Relaxed surfaces of LaIr5Si2 (Immm)

Miller indices refer to the conventional cell with roughly a = 3.9 Å, b = 6.9 Å, c = 9.7 Å. A slab's termination, or an adsorbate's site, needn't be the most stable one. Unless it was free, the lattice is the bulk crystal's, which may come from another functional.

A (121) slab (25 Ir, 5 La and 10 Si atoms), relaxed in r2SCAN:
40
Lattice="6.2471 0 0 0.0132 8.3406 0 0 0 26.8761" pbc="T T F"
Si 3.662 8.194 7.947
Ir 4.149 5.745 8.084
Ir 1.857 1.545 8.37
La 5.165 2.613 8.422
Ir 2.1 4.152 8.569
Ir 1.881 6.911 8.671
Si 0.035 5.516 8.992
Ir 5.724 8.008 8.995
Ir 3.148 0.239 10.354
Si 2.511 2.697 10.354
Ir 0.38 4.077 10.825
Ir 0.673 1.328 10.878
La 3.846 5.496 10.998
Ir 0.86 6.879 11.069
Ir 4.495 2.463 11.516
Si 5.153 8.305 11.53
Ir 1.924 2.972 12.778
Si 1.244 5.428 12.863
Ir 5.698 4.074 13.438
Ir 5.433 6.856 13.384
La 2.581 8.244 13.438
Ir 5.962 1.292 13.492
Si 3.905 2.72 14.014
Ir 3.224 5.175 14.098
Si 6.256 8.184 15.346
Ir 0.653 5.685 15.36
Ir 4.288 1.269 15.807
La 1.302 2.652 15.878
Ir 4.475 6.82 15.998
Ir 4.768 4.071 16.051
Si 2.637 5.451 16.522
Ir 2 7.909 16.522
Ir 5.672 0.14 17.881
Si 5.113 2.632 17.884
Ir 3.267 1.237 18.205
Ir 3.048 3.996 18.307
La 6.231 5.535 18.455
Ir 3.292 6.602 18.506
Ir 0.999 2.403 18.792
Si 1.499 8.294 18.929

A (103) slab (25 Ir, 5 La and 10 Si atoms), relaxed in r2SCAN:
40
Lattice="6.881 0 0 -3.4405 7.598 0 0 0 26.9674" pbc="T T F"
Si 3.441 1.622 7.948
La 0 5.936 8.391
Ir 2.118 3.561 8.511
Ir 4.763 3.561 8.511
Ir 3.441 6.02 8.56
Ir 1.398 0.757 8.769
Ir 5.483 0.757 8.769
Si 0 2.789 9.021
Si 3.441 4.546 10.323
Ir -2.065 6.588 10.824
Ir 2.065 6.588 10.824
Ir 0 1.484 11.016
La 3.441 1.395 11.06
Ir -1.36 3.834 11.178
Ir 1.36 3.834 11.178
Si 0 5.902 11.653
Si 3.441 7.563 12.768
Ir 1.355 2.048 13.371
Ir 5.526 2.048 13.371
Ir 0 4.46 13.484
La 3.441 4.46 13.484
Ir -1.355 6.873 13.596
Ir 1.355 6.873 13.596
Si 3.441 1.358 14.199
Si 0 3.019 15.314
Ir -1.36 5.087 15.79
Ir 1.36 5.087 15.79
La 3.441 7.526 15.907
Ir 0 7.437 15.951
Ir 2.065 2.333 16.143
Ir 4.816 2.333 16.143
Si 3.441 4.375 16.644
Si 0 6.132 17.946
Ir 2.043 0.565 18.199
Ir 4.838 0.565 18.199
Ir 3.441 2.901 18.407
Ir -2.118 5.36 18.456
Ir 2.118 5.36 18.456
La 0 2.985 18.576
Si 3.441 7.299 19.019

A (125) slab (35 Ir, 7 La and 14 Si atoms), relaxed in r2SCAN:
56
Lattice="8.3406 0 0 2.6539 10.069 0 0 0 26.065" pbc="T T F"
Si 5.525 6.237 8.141
Ir 4.925 0.047 8.15
Ir 6.911 4.353 8.305
Ir 1.406 3.917 8.543
La 2.747 8.913 8.543
Si 5.632 2.338 8.589
Ir 4.016 4.163 8.743
Ir 5.69 8.51 8.963
Ir 7.944 2.175 9.417
Si 8.133 8.413 9.623
Ir 9.615 6.624 9.808
La 2.734 1.414 9.859
Ir 4.094 6.442 9.991
Si 8.316 4.571 10.237
Ir 6.811 6.397 10.254
Ir 5.741 0.827 10.543
Ir 2.432 4.454 10.893
Si 8.238 0.674 11.161
Ir 4.043 8.946 11.24
La 5.498 3.732 11.472
Ir 6.849 8.763 11.55
Ir 9.56 8.719 11.727
Si 2.697 6.903 11.798
Ir 8.534 3.067 12.044
Ir 5.169 6.811 12.507
Si 2.653 2.984 12.7
Ir 4.143 1.2 12.788
Ir 6.902 1.061 13.032
La 8.229 6.096 13.032
Ir 1.319 0.922 13.277
Si 5.463 9.207 13.365
Ir 2.947 5.381 13.558
Ir 7.923 9.124 14.021
Ir 6.897 3.472 14.338
Si 5.42 5.289 14.267
Ir 1.267 3.428 14.514
La 2.618 8.46 14.593
Ir 4.073 3.245 14.825
Si 5.565 1.449 14.904
Ir 5.684 7.737 15.172
Ir 8.062 1.296 15.522
Ir 9.646 5.795 15.811
Si 8.141 7.621 15.828
Ir 4.022 5.75 16.074
La 2.729 0.708 16.206
Ir 6.842 5.568 16.257
Si 8.324 3.778 16.442
Ir 8.513 10.017 16.648
Ir 2.427 3.681 17.102
Ir 4.101 8.028 17.322
La 5.369 3.278 17.522
Ir 6.711 8.274 17.522
Si 10.825 9.854 17.476
Ir 9.546 7.838 17.76
Ir 8.878 2.075 17.915
Si 2.591 5.954 17.924

A (112) slab (40 Ir, 8 La and 16 Si atoms), relaxed in r2SCAN:
64
Lattice="8.3406 0 0 2.8285 11.2126 0 0 0 26.8014" pbc="T T F"
Ir 6.934 2.615 8.036
Ir 4.11 2.673 8.022
Ir 1.343 3.068 8.106
Ir 8.442 0.847 9.122
La 2.689 5.488 9.111
Si 2.597 1.395 9.209
Si 5.575 4.111 9.184
Ir 5.79 6.409 9.248
La 8.228 11.129 9.228
Si 2.88 9.728 9.263
Si 8.178 6.968 9.38
Ir 7.997 4.674 9.457
Ir 5.128 10.387 9.71
Ir 4.115 8.028 10.435
Ir 9.619 8.588 10.48
Ir 6.858 8.45 10.586
Ir 6.857 2.495 10.654
Ir 1.341 2.793 10.694
Ir 4.076 3.096 10.734
Ir 8.536 6.414 11.744
Ir 2.937 0.889 11.809
Si 8.292 4.106 11.995
La 5.468 5.524 12.027
Si 2.634 7.017 11.965
Si 5.554 9.756 11.997
La 11.034 11.169 12.046
Si 5.385 1.423 12.103
Ir 8.009 10.331 12.238
Ir 2.436 4.714 12.289
Ir 6.877 8.111 13.337
Ir 9.657 8.37 13.326
Ir 1.31 2.533 13.443
Ir 4.061 8.597 13.358
Ir 4.054 2.759 13.475
Ir 6.834 3.019 13.465
Ir 2.934 6.416 14.513
Ir 5.702 0.799 14.563
Si 8.326 9.707 14.698
Si 8.157 1.373 14.804
Si 2.737 4.113 14.836
La 8.243 5.606 14.775
Si 5.419 7.024 14.806
La 5.506 11.173 14.755
Ir 10.774 10.241 14.993
Ir 5.175 4.716 15.058
Ir 9.634 8.033 16.067
Ir 4.029 8.336 16.107
Ir 6.854 8.635 16.147
Ir 6.852 2.68 16.215
Ir 4.092 2.542 16.321
Ir 1.255 3.101 16.366
Ir 0.242 0.743 17.091
Ir 5.714 6.456 17.344
Si 5.533 4.161 17.421
Si 2.49 1.402 17.539
La 5.483 0.001 17.574
Ir 7.921 4.721 17.553
Si 8.136 7.019 17.617
Si 2.773 9.735 17.593
La 2.681 5.641 17.69
Ir 5.269 10.282 17.68
Ir 4.028 8.062 18.696
Ir 6.777 8.515 18.766
Ir 9.601 8.457 18.78

A (110) slab (40 Ir, 8 La and 16 Si atoms), relaxed in r2SCAN:
64
Lattice="7.9132 0 0 0 9.669 0 0 0 29.2319" pbc="T T F"
La 0.532 0 7.953
Ir 5.142 1.288 8.649
Ir 1.111 3.512 8.642
Ir 1.111 6.157 8.642
Ir 5.142 8.381 8.649
Si 3.019 2.359 9.378
Si 6.973 2.494 9.412
Si 6.973 7.175 9.412
Si 3.019 7.31 9.378
Ir 3.08 0 9.623
Ir 7.046 4.834 9.743
Ir 4.835 3.453 10.446
Ir 4.835 6.215 10.446
Ir 0.827 1.354 10.49
Ir 0.827 8.315 10.49
La 6.025 0 11.217
La 2.156 4.834 11.197
Ir 3.145 1.526 11.858
Ir 7.153 3.294 11.89
Ir 7.153 6.375 11.89
Ir 3.145 8.143 11.858
Ir 1.103 0 12.921
Si 4.998 2.52 12.857
Si 4.998 7.149 12.857
Si 1.066 2.331 12.952
Ir 5.139 4.834 12.963
Si 1.066 7.338 12.952
Ir 6.784 1.403 13.95
Ir 6.784 8.266 13.95
Ir 2.897 3.421 13.958
Ir 2.897 6.248 13.958
La 4.027 0 14.589
La 0.124 4.834 14.643
Ir 1.255 1.414 15.274
Ir 5.28 3.431 15.282
Ir 5.28 6.238 15.282
Ir 1.255 8.255 15.274
Ir 6.925 0 16.269
Si 3.086 2.503 16.279
Ir 3.049 4.834 16.311
Si 3.086 7.166 16.279
Si 7.066 2.314 16.375
Si 7.066 7.355 16.375
Ir 4.911 1.541 17.342
Ir 4.911 8.128 17.342
Ir 1.006 3.309 17.374
Ir 1.006 6.36 17.374
La 1.995 0 18.035
La 6.039 4.834 18.015
Ir 3.324 3.48 18.741
Ir 3.324 6.189 18.741
Ir 7.229 1.381 18.786
Ir 7.229 8.288 18.786
Ir 5.019 0 19.489
Ir 1.071 4.834 19.609
Si 5.091 2.341 19.82
Si 5.091 7.328 19.82
Si 1.132 2.475 19.854
Si 1.132 7.194 19.854
Ir 3.04 1.322 20.59
Ir 6.922 3.547 20.583
Ir 6.922 6.122 20.583
Ir 3.04 8.347 20.59
La 3.619 4.834 21.278

A (114) slab (30 Ir, 6 La and 12 Si atoms), relaxed in r2SCAN with the first 18 atoms held:
48
Lattice="7.9132 0 0 0.0973 8.3401 0 0 0 27.1053" pbc="T T F"
Ir 6.827 0.211 11.407
Ir 0.941 4.13 11.759
Si 3.089 2.771 11.899
Si 7.046 2.666 12.046
Ir 1.159 6.889 11.972
Ir 1.281 1.307 12.186
Ir 3.307 5.226 12.538
La 4.151 8.273 12.957
Ir 4.898 2.98 13.376
Ir 6.924 6.899 13.729
Ir 7.046 1.317 13.942
Si 1.159 5.539 13.869
Si 5.116 5.435 14.015
Ir 7.264 4.075 14.155
Ir 1.378 7.994 14.508
La 2.124 2.702 14.927
Ir 2.968 5.749 15.346
Ir 4.898 1.328 15.699
Si 6.898 5.699 8.025
Ir 4.924 6.983 7.977
Ir 5.379 1.481 8.128
Si 3.084 5.575 8.174
Ir 5.183 4.08 8.395
Ir 7.255 7.999 8.749
La 0.286 2.716 8.962
Ir 0.951 5.723 9.35
Si 5.004 0.042 9.913
Ir 2.962 1.346 9.932
Ir 3.151 4.152 10.028
Si 1.268 8.192 10.008
Ir 3.3 6.87 10.265
Ir 5.311 2.494 10.535
La 6.127 5.522 11.03
Si 7.149 8.328 15.836
Ir 5.092 4.029 15.869
Si 3.195 8.18 16
Ir 5.344 6.879 16.107
Ir 7.296 2.448 16.419
La 0.227 5.486 16.993
Ir 0.963 0.228 17.276
Ir 2.976 4.117 17.569
Ir 3.22 6.816 17.838
Si 5.019 2.782 17.892
Ir 3.284 1.258 18.002
Si 1.196 2.543 18.05
Ir 5.401 5.26 18.247
La 5.973 8.193 18.747
Ir 7.013 3.323 18.928

A (102) slab (35 Ir, 7 La and 14 Si atoms), relaxed in r2SCAN:
56
Lattice="6.881 0 0 0 12.4325 0 0 0 26.0044" pbc="T T F"
Ir 1.333 7.721 8.033
Ir 5.548 7.721 8.033
La 3.441 9.882 8.404
Si 3.441 6.761 8.519
Si 3.441 0.754 8.559
Ir 0 10.029 8.605
Ir 1.387 12.183 9.191
Ir 5.494 12.183 9.191
Ir 2.121 2.53 9.498
Ir 4.76 2.53 9.498
La 0 4.958 9.613
Si 0 1.68 9.896
Ir 3.441 4.864 9.857
Si 0 8.147 9.981
Ir 2.069 7.221 10.619
Ir 4.812 7.221 10.619
Ir 1.375 10.019 10.923
Ir 5.506 10.019 10.923
Si 3.441 3.131 11.483
La 3.441 12.333 11.534
Ir 0 12.369 11.543
Si 3.441 9.184 11.57
Ir 1.353 2.243 12.111
Ir 5.528 2.243 12.111
Ir 2.07 5.034 12.301
Ir 4.811 5.034 12.301
Si 0 4.182 12.951
La 0 7.369 13.002
Ir 3.441 7.369 13.002
Si 0 10.556 13.053
Ir 2.07 9.705 13.703
Ir 4.811 9.705 13.703
Ir 1.353 0.063 13.893
Ir 5.528 0.063 13.893
Si 3.441 5.555 14.434
Ir 0 2.37 14.461
La 3.441 2.406 14.471
Si 3.441 11.608 14.522
Ir 1.375 4.72 15.081
Ir 5.506 4.72 15.081
Ir 2.069 7.518 15.385
Ir 4.812 7.518 15.385
Si 0 6.592 16.023
Si 0 0.626 16.108
Ir 3.441 9.875 16.148
La 0 9.781 16.392
Ir 2.121 12.209 16.507
Ir 4.76 12.209 16.507
Ir 1.387 2.555 16.813
Ir 5.494 2.555 16.813
Si 3.441 1.552 17.446
Ir 0 4.709 17.4
Si 3.441 7.977 17.485
La 3.441 4.856 17.6
Ir 1.333 7.017 17.972
Ir 5.548 7.017 17.972

A (112) slab (20 Ir, 4 La and 8 Si atoms), relaxed in r2SCAN with the first 16 atoms held:
32
Lattice="6.2471 0 0 -2.5675 7.4851 0 0 0 25.6604" pbc="T T F"
Ir 4.339 2.406 10.621
Ir -0.944 5.007 10.641
Ir 0.807 7.289 10.6
Ir 0.555 3.02 11.741
Si 2.538 1.788 11.959
La 3.666 7.378 12.011
Si 1.115 5.483 12.062
Ir 3.098 4.251 12.28
Ir 4.597 2.263 13.38
Ir -0.686 4.865 13.401
Ir 0.279 7.467 13.421
Ir 1.777 5.479 14.521
Si 3.76 4.247 14.739
Si 4.905 0.457 14.842
La 1.209 2.352 14.791
Ir -1.927 6.71 15.06
Ir 4.098 2.583 8.048
Ir -0.615 4.892 7.965
Ir 0.716 7.447 8.005
Ir 5.573 0.536 9.066
La 2.462 4.856 9.094
Si -0.084 2.995 9.199
Si -1.235 6.839 9.155
Ir 1.854 1.767 9.435
Ir 0.594 7.296 16.212
Ir 4.038 2.486 16.293
Ir -0.493 4.76 16.284
Ir 5.601 0.499 17.175
La 2.341 4.913 17.525
Si -1.268 6.791 17.455
Ir 1.864 1.756 17.58
Si -0.188 2.827 17.56

A (001) slab (30 Ir, 6 La and 12 Si atoms), relaxed in r2SCAN:
48
Lattice="6.881 0 0 0 7.8153 0 0 0 30.1434" pbc="T T F"
Ir 3.441 0 7.959
La 0 7.814 8.069
Ir 2.125 1.875 9.391
Ir 4.756 1.875 9.391
Ir 2.124 5.939 9.39
Ir 4.757 5.939 9.39
Si 3.441 3.907 9.877
Si 3.441 7.814 10.239
Si 0 2.075 10.314
Si 0 5.74 10.317
Ir 1.382 3.907 11.197
Ir 5.5 3.907 11.197
Ir 1.351 0 11.31
Ir 5.53 0 11.31
La 3.441 5.824 12.646
Ir 0 1.947 12.651
La 3.441 1.989 12.651
Ir 0 5.867 12.655
Ir 1.359 0.001 14.091
Ir 5.522 0.001 14.091
Ir 1.363 3.906 14.062
Ir 5.518 3.906 14.062
Si 0 1.963 14.979
Si 0 5.852 14.986
Si 3.441 0.01 15.158
Si 3.441 3.899 15.164
Ir 2.077 1.955 16.081
Ir 4.804 1.955 16.081
Ir 2.081 5.86 16.053
Ir 4.8 5.86 16.053
La 0 0.038 17.497
La 0 3.872 17.493
Ir 3.441 3.914 17.493
Ir 3.441 7.81 17.488
Ir 2.089 5.862 18.833
Ir 4.792 5.862 18.833
Ir 2.059 1.955 18.947
Ir 4.822 1.955 18.947
Si 3.441 0.121 19.827
Si 3.441 3.787 19.83
Si 0 5.863 19.904
Si 0 1.954 20.267
Ir 1.315 3.987 20.753
Ir 5.566 3.987 20.753
Ir 1.316 7.737 20.754
Ir 5.565 7.737 20.754
La 3.441 5.863 22.075
Ir 0 5.862 22.184

A (211) slab (60 Ir, 12 La and 24 Si atoms), relaxed in r2SCAN:
96
Lattice="6.2471 0 0 -1.1387 22.5566 0 0 0 26.71" pbc="T T F"
Ir 2.251 4.831 8.134
Ir 4.754 16.074 8.101
Ir 3.033 19.839 8.091
Si 4.924 18.439 8.293
Si 2.394 7.145 8.448
Ir 4.252 3.204 8.547
Ir 0.519 14.46 8.553
La 0.118 0.089 8.775
La 2.703 11.448 8.804
Si 0.101 4.158 9.023
Si 2.616 15.392 9.049
Ir 0.716 19.348 9.145
Ir 4.424 8.067 9.24
Ir 0.387 6.462 9.579
Ir 2.911 17.67 9.573
Ir 1.951 2.856 9.759
Ir 4.485 14.127 9.771
Ir 2.353 21.557 9.848
Ir -0.179 10.27 9.92
Si 3.727 1.32 9.986
Si 0.013 12.585 10
Ir 1.878 8.647 10.224
Ir 4.467 19.866 10.283
La 0.135 16.705 10.544
La 3.872 5.405 10.581
Ir 5.744 2.246 10.798
Ir 2.021 13.538 10.83
Si 3.876 9.565 11.046
Si 0.188 20.826 11.055
Ir 1.661 0.566 11.28
Ir 4.175 11.865 11.326
Ir 0.861 4.443 11.612
Ir 5.711 8.142 11.572
Ir 3.405 15.719 11.638
Ir 2.011 19.425 11.572
Si 1.244 6.725 11.94
Si 3.789 17.997 11.948
Ir 3.197 2.65 12.131
Ir -0.541 13.954 12.15
La 3.934 22.215 12.441
La 1.337 10.958 12.463
Ir 3.198 7.749 12.717
Ir -0.486 19.02 12.712
Si 5.131 3.703 12.92
Si 1.405 15.004 12.93
Ir 0.693 2.306 13.322
Ir 5.468 6 13.301
Ir 1.73 17.297 13.305
Ir 4.678 9.917 13.409
Ir 3.207 13.611 13.388
Ir 1.031 21.177 13.405
Si 2.495 0.913 13.78
Si 5.016 12.214 13.79
Ir 0.702 8.168 13.993
Ir 3.247 19.454 13.998
La 2.563 4.959 14.247
La 5.074 16.259 14.269
Ir 4.441 1.963 14.56
Ir 0.702 13.267 14.579
Si 2.656 9.192 14.77
Si -1.028 20.477 14.762
Ir 0.495 0.198 15.072
Ir 4.436 7.775 15.138
Ir 3.039 11.474 15.098
Ir 0.75 19.049 15.138
Ir 5.971 4.052 15.384
Ir 2.239 15.351 15.43
Si 0.024 6.352 15.664
Si 2.573 17.648 15.655
Ir 1.879 2.379 15.88
Ir 4.403 13.671 15.912
La 0.027 10.512 16.129
La 2.626 21.768 16.166
Ir 4.541 18.608 16.427
Ir 2.022 7.27 16.486
Si 3.887 3.332 16.71
Si 0.173 14.597 16.724
Ir 4.079 5.647 16.79
Ir 5.662 1.79 16.939
Ir 0.408 16.916 16.862
Ir 1.948 13.061 16.951
Ir 3.512 9.455 17.131
Ir -0.15 20.804 17.137
Ir 5.723 7.85 17.47
Ir 2.045 19.126 17.565
Si 1.284 0.525 17.661
Si 3.799 11.759 17.687
La 1.196 4.469 17.906
La 3.781 15.828 17.935
Ir 3.38 1.457 18.157
Ir -0.353 12.713 18.163
Si 1.505 8.772 18.262
Si 4.084 20.034 18.417
Ir 1.649 11.086 18.576
Ir -0.272 18.635 18.619
Ir 4.254 22.4 18.609

A (031) slab (50 Ir, 10 La and 20 Si atoms), relaxed in r2SCAN:
80
Lattice="7.8153 0 0 1.9538 14.9059 0 0 0 26.7987" pbc="T T F"
Si 5.897 6.647 8.312
Ir 5.877 4.147 8.525
Ir 7.818 12.704 8.454
Ir 3.899 13.163 8.5
Si 1.963 5.043 8.705
Ir 0.415 3.133 9.035
Ir 3.511 3.123 9.028
La 3.873 9.11 9.059
La 7.807 9.407 9.062
Ir 1.957 0.917 9.204
Ir 5.865 1.605 9.223
Si 2.042 11.858 9.296
Si 5.764 11.866 9.273
Ir 4.01 5.742 9.442
Ir 7.75 5.753 9.489
Ir 1.902 14.089 10.102
Ir 5.912 14.086 10.101
Ir 1.942 7.39 10.488
Ir 5.877 7.534 10.553
Si 3.89 1.451 10.667
Si 7.839 1.451 10.661
Ir 3.906 12.416 11.034
Ir 7.813 12.45 11.034
Ir 1.995 10.278 11.061
Ir 5.826 10.314 11.057
La 5.868 3.803 11.379
La 1.952 3.797 11.587
Ir 1.956 0.217 11.713
Ir 5.862 0.247 11.655
Si 3.918 6.375 11.721
Si 7.797 6.361 11.807
Ir 7.827 8.686 12.087
Ir 3.904 8.659 12.187
Si 3.908 10.938 12.831
Si 7.811 10.941 12.793
Ir 3.911 1.929 13.012
Ir 7.814 1.919 13.005
Ir 1.968 6.906 13.176
Ir 5.84 6.89 13.227
La 1.954 13.318 13.399
La 5.861 13.318 13.399
Ir 3.929 4.839 13.572
Ir 7.801 4.823 13.623
Ir 1.955 9.811 13.794
Ir 5.858 9.801 13.786
Si 1.958 0.789 14.005
Si 5.861 0.791 13.967
Ir 5.865 3.07 14.612
Ir 1.942 3.044 14.711
Si 1.973 5.368 14.992
Si 5.851 5.355 15.078
Ir 3.907 11.482 15.144
Ir 7.813 11.512 15.086
La 7.817 7.932 15.212
La 3.901 7.926 15.42
Ir 3.943 1.415 15.741
Ir 7.774 1.451 15.738
Ir 3.91 14.185 15.765
Ir 7.817 14.22 15.765
Si 1.93 10.278 16.137
Si 5.879 10.279 16.131
Ir 3.892 4.195 16.246
Ir 7.827 4.34 16.31
Ir 2.005 12.546 16.697
Ir 5.811 12.55 16.698
Ir 2.019 5.977 17.31
Ir 5.759 5.988 17.357
Si 5.959 14.77 17.525
Si 9.681 14.778 17.503
Ir 3.904 10.124 17.576
Ir 7.812 10.812 17.595
La 1.962 2.323 17.736
La 5.896 2.62 17.74
Ir 1.539 8.597 17.763
Ir 6.258 8.607 17.771
Si 7.806 6.687 18.094
Ir 3.892 7.583 18.273
Ir 7.824 13.473 18.298
Ir 3.905 13.931 18.345
Si 3.872 5.083 18.487

A (021) slab (70 Ir, 14 La and 28 Si atoms), relaxed in r2SCAN:
112
Lattice="7.8153 0 0 0 20.5257 0 0 0 26.985" pbc="T T F"
Ir 7.782 17.155 8.125
La 0.027 20.267 8.142
Ir 3.927 17.297 8.25
Ir -0.001 9.848 8.361
Si 7.809 12.327 8.557
Si 5.833 2.319 8.748
Si 3.911 10.692 8.707
Si 1.988 2.31 8.774
Ir 3.896 6.585 8.813
Ir 0.004 7.285 8.762
Ir 2.348 8.77 8.763
Ir 5.463 8.769 8.758
Ir 1.949 18.42 9.384
Ir 5.867 18.471 9.356
Ir 1.865 11.274 9.54
La 1.976 14.754 9.532
La 5.84 14.777 9.546
Ir 2.016 4.499 9.572
Ir 5.805 4.498 9.57
Ir 5.951 11.268 9.56
Ir 7.812 2.794 10.037
Ir 3.915 2.702 10.13
Si 1.942 6.808 10.136
Si 5.869 6.806 10.113
Ir 1.982 0.556 10.315
Ir 5.828 0.55 10.263
Si 0.017 17.171 10.369
Si 3.892 17.124 10.482
Ir 3.911 12.668 10.842
Ir 0.001 12.83 10.906
Ir 7.814 5.469 11.006
Ir 3.912 5.384 11.155
La 7.811 9.043 11.187
Ir 0.009 19.349 11.206
Ir 3.897 19.344 11.155
La 3.911 8.979 11.343
Si 7.807 1.101 11.704
Si 3.909 1.049 11.84
Ir 0.009 15.413 11.833
Si 1.943 11.516 11.905
Si 5.874 11.496 11.935
Ir 3.897 15.336 11.857
Ir 5.873 17.552 11.884
Ir 1.942 17.546 11.96
Ir 1.945 6.98 12.526
Ir 5.87 6.981 12.501
La 1.95 3.417 12.645
La 5.862 3.415 12.679
Ir 1.949 13.702 12.68
Ir 5.865 13.699 12.671
Ir 1.962 20.233 12.935
Ir 5.851 20.227 12.854
Si 0.003 5.746 13.373
Ir 3.899 11.868 13.446
Si 3.903 5.73 13.465
Ir 1.944 9.772 13.512
Ir 5.87 9.752 13.539
Ir 0.01 11.848 13.473
Si 5.867 15.89 13.52
Si 1.951 15.874 13.612
Ir 7.807 1.388 14.05
Ir 3.918 1.394 14.131
Ir 0.005 7.919 14.305
Ir 3.904 7.921 14.314
La 0.003 18.203 14.34
La 3.907 18.205 14.306
Ir 0.009 14.64 14.459
Ir 3.899 14.639 14.484
Ir 0.011 4.074 15.025
Si 5.86 0.046 15.145
Ir 3.896 4.069 15.101
Ir 5.872 6.284 15.128
Si 0.01 10.105 15.08
Si 3.895 10.124 15.05
Ir 1.945 6.207 15.152
Si 1.962 20.519 15.281
La 5.858 12.641 15.642
Ir 1.945 2.271 15.779
Ir 5.872 2.276 15.83
La 1.958 12.577 15.798
Ir 5.857 16.236 15.83
Ir 1.955 16.151 15.979
Ir 1.953 8.79 16.079
Ir 5.858 8.953 16.143
Si 5.878 4.496 16.503
Si 1.936 4.449 16.616
Ir 3.941 0.544 16.722
Ir 7.787 0.539 16.67
Si 0.012 14.813 16.849
Si 3.901 14.814 16.872
Ir 1.957 18.827 16.948
Ir 5.854 18.918 16.855
La 3.929 6.843 17.439
Ir 0.089 10.346 17.445
Ir 3.819 10.353 17.425
Ir 3.964 17.122 17.415
Ir 7.753 17.121 17.413
La 7.793 6.866 17.453
Ir 3.902 3.149 17.629
Ir 0.005 3.2 17.601
Ir 4.306 12.851 18.227
Ir 7.421 12.851 18.222
Ir 1.95 14.336 18.223
Ir 5.873 15.035 18.172
Si 3.936 19.301 18.237
Si 7.781 19.31 18.211
Si 5.859 10.928 18.278
Si 1.96 9.294 18.428
Ir 1.954 11.772 18.624
Ir 5.842 4.323 18.735
La 1.927 1.353 18.843
Ir 1.988 4.465 18.86
